Relaxed structures from a DFT study of Hf on W's site beside a vacancy of S in free-standing monolayer 2H-WS2

They can include metastable forms and reference structures, such as a clean host or a free molecule. Learned potentials proposed many of the starting structures, and made any amorphous part.

A slab (HfS71W35, charge +2, net moment 2 μB), relaxed in rev-vdW-DF2:
107
Lattice="19.0394 0 0 -9.5197 16.4886 0 0 0 19" pbc="T T F"
S 0 1.935 7.837
S 3.197 1.847 7.914
S 15.842 1.846 7.916
S -1.622 4.644 7.884
S 1.621 4.644 7.883
S 0 7.364 7.949
S 6.36 1.843 7.982
S 9.52 1.842 7.999
S 12.68 1.843 7.983
S 4.78 4.59 7.978
S 7.939 4.586 8.003
S 11.101 4.586 8.003
S 14.26 4.59 7.979
S -3.186 7.344 7.974
S 3.186 7.345 7.973
S 6.352 7.331 7.997
S 9.52 7.329 8.012
S 12.688 7.33 7.998
S -4.754 10.068 7.997
S -1.586 10.086 7.979
S 1.586 10.087 7.979
S 4.754 10.068 7.997
S 7.936 10.068 8.009
S 11.104 10.067 8.009
S -6.31 12.786 7.988
S -3.157 12.818 7.988
S 0 12.827 7.986
S 3.157 12.818 7.989
S 6.31 12.786 7.988
S 9.52 12.827 8.008
S -7.869 15.516 7.958
S 7.869 15.516 7.959
S -4.708 15.56 7.967
S -1.571 15.575 7.987
S 1.571 15.575 7.987
S 4.708 15.56 7.968
W -1.569 2.817 9.401
W 1.569 2.816 9.401
W 3.209 0.002 9.508
W 15.83 0.002 9.51
Hf 0 0.1 9.497
W 4.742 2.752 9.536
W 14.297 2.752 9.538
W -3.169 5.502 9.538
W 0 5.495 9.483
W 3.169 5.503 9.537
W -1.589 8.248 9.545
W 1.589 8.248 9.545
W 6.365 0.007 9.558
W 9.52 0.008 9.572
W 12.675 0.007 9.559
W 7.929 2.751 9.576
W 11.11 2.751 9.577
W 6.348 5.501 9.573
W 9.52 5.499 9.586
W 12.692 5.501 9.574
W -4.757 8.24 9.572
W 4.757 8.24 9.572
W 7.926 8.24 9.586
W 11.113 8.24 9.587
W -3.162 10.988 9.568
W 0 10.994 9.562
W 3.162 10.988 9.569
W 6.34 10.974 9.578
W 9.52 11.006 9.583
W 12.699 10.974 9.577
W -7.874 13.708 9.562
W -4.742 13.741 9.56
W -1.58 13.742 9.567
W 1.58 13.742 9.567
W 4.742 13.741 9.561
W 7.874 13.708 9.562
S 6.32 1.838 11.135
S 12.719 1.839 11.136
S 3.051 1.857 11.053
S 15.988 1.857 11.054
S -1.542 4.546 11.061
S 1.542 4.546 11.06
S 4.74 4.573 11.124
S 14.299 4.573 11.126
S -3.157 7.316 11.132
S 0 7.301 11.098
S 3.157 7.316 11.132
S -1.578 10.066 11.139
S 1.578 10.066 11.139
S -6.31 12.808 11.146
S -3.161 12.824 11.144
S 0 12.822 11.145
S 3.161 12.824 11.144
S 6.311 12.808 11.147
S 9.52 12.851 11.131
S -7.874 15.578 11.098
S -4.745 15.59 11.119
S -1.584 15.577 11.146
S 1.584 15.577 11.146
S 4.745 15.589 11.121
S 7.875 15.578 11.099
S 9.519 1.837 11.154
S 7.926 4.58 11.157
S 11.113 4.58 11.157
S 6.336 7.324 11.159
S 9.52 7.327 11.163
S 12.703 7.324 11.16
S -4.744 10.066 11.151
S 4.744 10.066 11.151
S 7.931 10.075 11.159
S 11.108 10.075 11.159

A slab (HfS71W35, charge +1, net moment 3 μB), relaxed in rev-vdW-DF2:
107
Lattice="19.0394 0 0 -9.5197 16.4886 0 0 0 19" pbc="T T F"
S 0 1.921 7.841
S 3.191 1.843 7.915
S 15.849 1.842 7.916
S -1.619 4.641 7.879
S 1.62 4.64 7.879
S 0 7.363 7.946
S -7.871 15.52 7.94
S 7.87 15.521 7.941
S 6.358 1.843 7.98
S 9.52 1.841 7.996
S 12.682 1.844 7.981
S 4.777 4.588 7.974
S 7.938 4.586 8.001
S 11.102 4.586 8.001
S 14.262 4.588 7.975
S -3.184 7.344 7.971
S 3.185 7.344 7.97
S 6.353 7.331 7.995
S 9.52 7.327 8.008
S 12.688 7.331 7.996
S -4.756 10.07 7.992
S -1.588 10.088 7.977
S 1.588 10.088 7.977
S 4.756 10.07 7.992
S 7.934 10.068 8.003
S 11.106 10.068 8.003
S -6.321 12.793 7.983
S -3.161 12.82 7.985
S 0 12.828 7.983
S 3.161 12.821 7.985
S 6.321 12.793 7.983
S 9.52 12.818 7.999
S -4.715 15.559 7.962
S -1.575 15.576 7.985
S 1.575 15.576 7.986
S 4.715 15.559 7.962
W -1.56 2.82 9.4
W 1.561 2.818 9.401
W 3.209 0.003 9.507
W 15.829 0.002 9.508
Hf 0.001 0.063 9.503
W 4.742 2.75 9.534
W 14.299 2.75 9.535
W -3.167 5.501 9.534
W 0.001 5.492 9.48
W 3.168 5.502 9.533
W -1.587 8.249 9.541
W 1.588 8.249 9.541
W 6.357 0.007 9.554
W 9.52 0.006 9.568
W 12.683 0.008 9.555
W 7.931 2.751 9.572
W 11.109 2.751 9.573
W 6.344 5.501 9.569
W 9.52 5.497 9.582
W 12.696 5.501 9.57
W -4.757 8.241 9.568
W 4.757 8.241 9.567
W 7.93 8.241 9.582
W 11.11 8.241 9.582
W -6.337 10.98 9.573
W -3.167 10.991 9.564
W 0 10.994 9.558
W 3.167 10.991 9.564
W 6.338 10.98 9.572
W 9.52 10.995 9.577
W -7.893 13.713 9.557
W -4.748 13.74 9.556
W -1.58 13.743 9.563
W 1.58 13.743 9.563
W 4.748 13.74 9.556
W 7.893 13.712 9.557
S 6.319 1.839 11.131
S 9.52 1.835 11.15
S 12.721 1.839 11.131
S 3.05 1.854 11.05
S 15.991 1.853 11.05
S -1.54 4.546 11.062
S 1.541 4.546 11.061
S 4.738 4.572 11.121
S 14.302 4.572 11.122
S -3.156 7.316 11.127
S 0 7.301 11.094
S 3.157 7.316 11.126
S -4.746 10.069 11.147
S -1.58 10.068 11.134
S 1.581 10.068 11.133
S 4.746 10.068 11.146
S -6.322 12.814 11.142
S -3.165 12.826 11.139
S 0 12.823 11.141
S 3.166 12.826 11.139
S 6.322 12.814 11.142
S 9.52 12.841 11.13
S -7.875 15.577 11.114
S -4.752 15.588 11.118
S -1.587 15.578 11.14
S 1.588 15.578 11.14
S 4.751 15.587 11.119
S 7.876 15.577 11.113
S 7.925 4.58 11.152
S 11.115 4.58 11.152
S 6.337 7.325 11.153
S 9.52 7.327 11.159
S 12.703 7.325 11.154
S 7.93 10.077 11.154
S 11.11 10.076 11.154

A slab (HfS71W35, net moment 2 μB), relaxed in rev-vdW-DF2:
107
Lattice="19.0394 0 0 -9.5197 16.4886 0 0 0 19" pbc="T T F"
S -0.001 1.918 7.841
S 3.198 1.846 7.912
S 15.841 1.846 7.916
S -1.621 4.627 7.89
S 1.62 4.627 7.888
S 0 7.358 7.949
S -7.876 15.516 7.944
S 7.875 15.516 7.946
S 6.357 1.842 7.981
S 9.521 1.842 7.998
S 12.683 1.842 7.984
S 4.776 4.592 7.975
S 7.939 4.586 8.001
S 11.102 4.586 8.003
S 14.263 4.591 7.979
S -3.184 7.341 7.974
S 3.184 7.341 7.973
S 6.351 7.331 7.998
S 9.52 7.33 8.011
S 12.689 7.331 8
S -4.756 10.07 7.995
S -1.586 10.084 7.979
S 1.586 10.084 7.979
S 4.756 10.071 7.995
S 7.935 10.071 8.006
S 11.105 10.07 8.006
S -6.317 12.792 7.981
S -3.161 12.819 7.985
S 0 12.827 7.986
S 3.161 12.82 7.987
S 6.317 12.793 7.982
S 9.519 12.826 8.007
S -4.719 15.563 7.965
S -1.573 15.574 7.984
S 1.574 15.575 7.986
S 4.719 15.564 7.968
W -1.56 2.794 9.406
W 1.56 2.793 9.403
W 3.2 0.015 9.505
W 15.84 0.014 9.509
Hf 0.001 0.071 9.506
W 4.745 2.755 9.534
W 14.294 2.755 9.539
W -3.167 5.501 9.538
W 0 5.489 9.484
W 3.167 5.501 9.535
W -1.587 8.245 9.544
W 1.587 8.245 9.543
W 6.36 0.004 9.553
W 9.52 0.005 9.568
W 12.679 0.004 9.556
W 7.929 2.752 9.572
W 11.11 2.752 9.574
W 6.345 5.499 9.569
W 9.52 5.498 9.583
W 12.694 5.499 9.572
W -4.755 8.241 9.57
W 4.755 8.241 9.569
W 7.929 8.243 9.583
W 11.11 8.243 9.584
W -6.338 10.982 9.574
W -3.165 10.99 9.565
W 0 10.993 9.559
W 3.165 10.99 9.565
W 6.338 10.982 9.574
W 9.52 10.997 9.58
W -7.88 13.713 9.558
W -4.747 13.738 9.555
W -1.582 13.743 9.562
W 1.582 13.743 9.564
W 4.747 13.738 9.558
W 7.88 13.713 9.559
S 6.32 1.837 11.129
S 9.519 1.835 11.148
S 12.719 1.837 11.132
S 3.065 1.853 11.053
S 15.976 1.853 11.057
S -1.54 4.534 11.06
S 1.541 4.533 11.058
S 4.738 4.574 11.123
S 14.301 4.575 11.126
S -3.156 7.315 11.13
S 0 7.297 11.096
S 3.156 7.314 11.128
S -4.746 10.07 11.146
S -1.579 10.066 11.134
S 1.579 10.065 11.134
S 4.746 10.069 11.146
S -6.316 12.814 11.145
S -3.166 12.826 11.138
S 0 12.823 11.139
S 3.165 12.825 11.139
S 6.316 12.813 11.147
S 9.52 12.849 11.126
S -7.877 15.575 11.113
S -4.756 15.592 11.112
S -1.586 15.576 11.139
S 1.585 15.576 11.141
S 4.756 15.591 11.115
S 7.879 15.574 11.115
S 7.925 4.579 11.152
S 11.113 4.579 11.154
S 6.336 7.324 11.152
S 9.519 7.329 11.159
S 12.704 7.325 11.154
S 7.93 10.078 11.155
S 11.109 10.079 11.155

A slab (HfS71W35, charge -1, net moment 1 μB), relaxed in rev-vdW-DF2:
107
Lattice="19.0394 0 0 -9.5197 16.4886 0 0 0 19" pbc="T T F"
S 0 1.933 7.803
S -1.612 4.618 7.932
S 1.611 4.619 7.932
S 6.354 1.84 8.02
S 9.52 1.84 8.039
S 12.686 1.84 8.021
S 15.855 1.85 7.957
S 3.184 1.85 7.956
S 4.771 4.59 8.016
S 7.936 4.585 8.041
S 11.103 4.585 8.042
S 14.269 4.59 8.017
S -3.181 7.34 8.013
S 3.181 7.34 8.013
S 6.35 7.331 8.04
S 9.52 7.329 8.05
S 12.689 7.331 8.04
S 0 7.361 7.986
S -4.754 10.069 8.034
S -1.587 10.085 8.02
S 1.587 10.086 8.02
S 4.754 10.07 8.035
S 7.933 10.072 8.045
S 11.107 10.072 8.045
S -6.318 12.794 8.022
S -3.161 12.82 8.025
S 0 12.826 8.026
S 3.161 12.82 8.026
S 6.318 12.794 8.023
S 9.52 12.823 8.039
S -7.875 15.518 7.969
S 7.875 15.518 7.97
S -4.723 15.564 8.005
S -1.575 15.573 8.024
S 1.575 15.573 8.025
S 4.723 15.564 8.006
W -1.533 2.779 9.449
W 1.532 2.779 9.449
W 3.191 0.014 9.543
W 15.849 0.013 9.544
Hf 0.001 0.125 9.502
W 0 5.495 9.518
W 6.357 0.003 9.591
W 9.52 0.002 9.607
W 12.682 0.003 9.593
W 7.927 2.75 9.611
W 11.112 2.75 9.612
W 4.741 2.751 9.573
W 14.298 2.751 9.575
W -3.163 5.498 9.573
W 3.163 5.498 9.572
W 6.342 5.497 9.609
W 9.52 5.496 9.622
W 12.698 5.497 9.61
W -4.752 8.24 9.609
W -1.585 8.245 9.583
W 1.585 8.245 9.583
W 4.752 8.24 9.608
W 7.93 8.244 9.622
W 11.109 8.244 9.622
W -6.335 10.983 9.612
W -3.166 10.991 9.605
W 0 10.993 9.599
W 3.166 10.991 9.605
W 6.335 10.982 9.613
W 9.52 10.999 9.615
W -7.893 13.723 9.589
W -4.746 13.738 9.594
W -1.582 13.742 9.602
W 1.582 13.742 9.603
W 4.745 13.738 9.596
W 7.893 13.723 9.59
S 3.056 1.855 11.087
S 15.983 1.856 11.088
S -1.529 4.527 11.098
S 1.53 4.527 11.097
S 0 7.299 11.135
S -7.892 15.59 11.132
S -4.762 15.591 11.149
S 7.893 15.59 11.132
S 6.316 1.835 11.168
S 9.519 1.834 11.184
S 12.723 1.835 11.169
S 4.733 4.571 11.161
S 7.924 4.578 11.189
S 11.115 4.578 11.19
S 14.306 4.572 11.162
S -3.153 7.311 11.167
S 3.153 7.311 11.166
S 6.335 7.324 11.189
S 9.52 7.328 11.197
S 12.704 7.324 11.19
S -4.746 10.069 11.185
S -1.58 10.066 11.172
S 1.58 10.066 11.172
S 4.745 10.069 11.185
S 7.93 10.082 11.192
S 11.109 10.082 11.191
S -6.324 12.82 11.177
S -3.167 12.827 11.178
S 0 12.823 11.178
S 3.167 12.827 11.179
S 6.324 12.82 11.178
S 9.52 12.852 11.162
S -1.588 15.576 11.178
S 1.588 15.576 11.178
S 4.762 15.591 11.15

A slab (HfS71W35, charge -2), relaxed in rev-vdW-DF2:
107
Lattice="19.0394 0 0 -9.5197 16.4886 0 0 0 19" pbc="T T F"
S -0.001 1.904 7.804
S -1.606 4.604 7.936
S 1.606 4.605 7.935
S -7.884 15.525 7.946
S 7.883 15.526 7.947
S 3.174 1.845 7.966
S 6.348 1.837 8.026
S 9.52 1.837 8.043
S 12.692 1.837 8.028
S 15.865 1.845 7.968
S 4.766 4.586 8.018
S 7.935 4.581 8.045
S 11.105 4.581 8.046
S 14.274 4.586 8.02
S -3.179 7.337 8.013
S 3.179 7.337 8.013
S 6.348 7.33 8.041
S 12.692 7.329 8.042
S 0 7.359 7.986
S -4.756 10.073 8.034
S -1.587 10.087 8.02
S 1.588 10.087 8.02
S 4.756 10.074 8.034
S 7.932 10.072 8.044
S 11.108 10.072 8.044
S -6.334 12.807 8.023
S -3.167 12.823 8.027
S 0 12.829 8.028
S 3.167 12.824 8.028
S 6.334 12.807 8.024
S 9.519 12.817 8.032
S -4.738 15.566 8.008
S -1.58 15.574 8.03
S 1.581 15.574 8.031
S 4.738 15.566 8.01
S 9.52 7.327 8.05
Hf 0 0.078 9.514
W -1.516 2.769 9.459
W 1.516 2.769 9.458
W 0 5.494 9.519
W 3.179 0.013 9.551
W 6.347 0 9.596
W 9.52 0 9.611
W 12.692 0 9.598
W 15.86 0.013 9.553
W 7.925 2.747 9.614
W 11.114 2.747 9.616
W 4.735 2.75 9.578
W 14.304 2.75 9.58
W -3.158 5.495 9.574
W 3.158 5.495 9.572
W 6.338 5.495 9.61
W 9.52 5.495 9.623
W 12.701 5.495 9.611
W -4.75 8.242 9.608
W -1.584 8.246 9.582
W 1.584 8.246 9.582
W 4.75 8.241 9.607
W 7.93 8.244 9.621
W 11.11 8.244 9.621
W -6.335 10.989 9.611
W -3.168 10.993 9.604
W 0 10.994 9.598
W 3.168 10.993 9.604
W 6.335 10.989 9.611
W 9.52 10.994 9.613
W -7.918 13.728 9.589
W -4.755 13.741 9.596
W -1.584 13.741 9.604
W 1.584 13.741 9.605
W 4.755 13.741 9.598
W 7.918 13.729 9.59
S 3.051 1.85 11.093
S 15.989 1.85 11.095
S -1.525 4.524 11.103
S 1.526 4.524 11.102
S 0 7.3 11.135
S 6.311 1.833 11.171
S 9.519 1.831 11.187
S 12.728 1.833 11.173
S 4.728 4.572 11.162
S 7.922 4.577 11.19
S 11.117 4.577 11.191
S 14.311 4.572 11.164
S -3.151 7.311 11.165
S 3.151 7.31 11.164
S 6.333 7.325 11.187
S 9.52 7.329 11.196
S 12.706 7.325 11.188
S -4.748 10.073 11.184
S -1.581 10.067 11.171
S 1.581 10.067 11.171
S 4.748 10.072 11.184
S 7.929 10.082 11.189
S 11.11 10.082 11.189
S -6.34 12.829 11.176
S -3.173 12.828 11.177
S 0 12.822 11.179
S 3.173 12.827 11.178
S 6.341 12.829 11.177
S 9.52 12.842 11.167
S -7.904 15.589 11.161
S -4.775 15.59 11.155
S -1.593 15.574 11.179
S 1.592 15.574 11.18
S 4.775 15.589 11.157
S 7.905 15.589 11.162
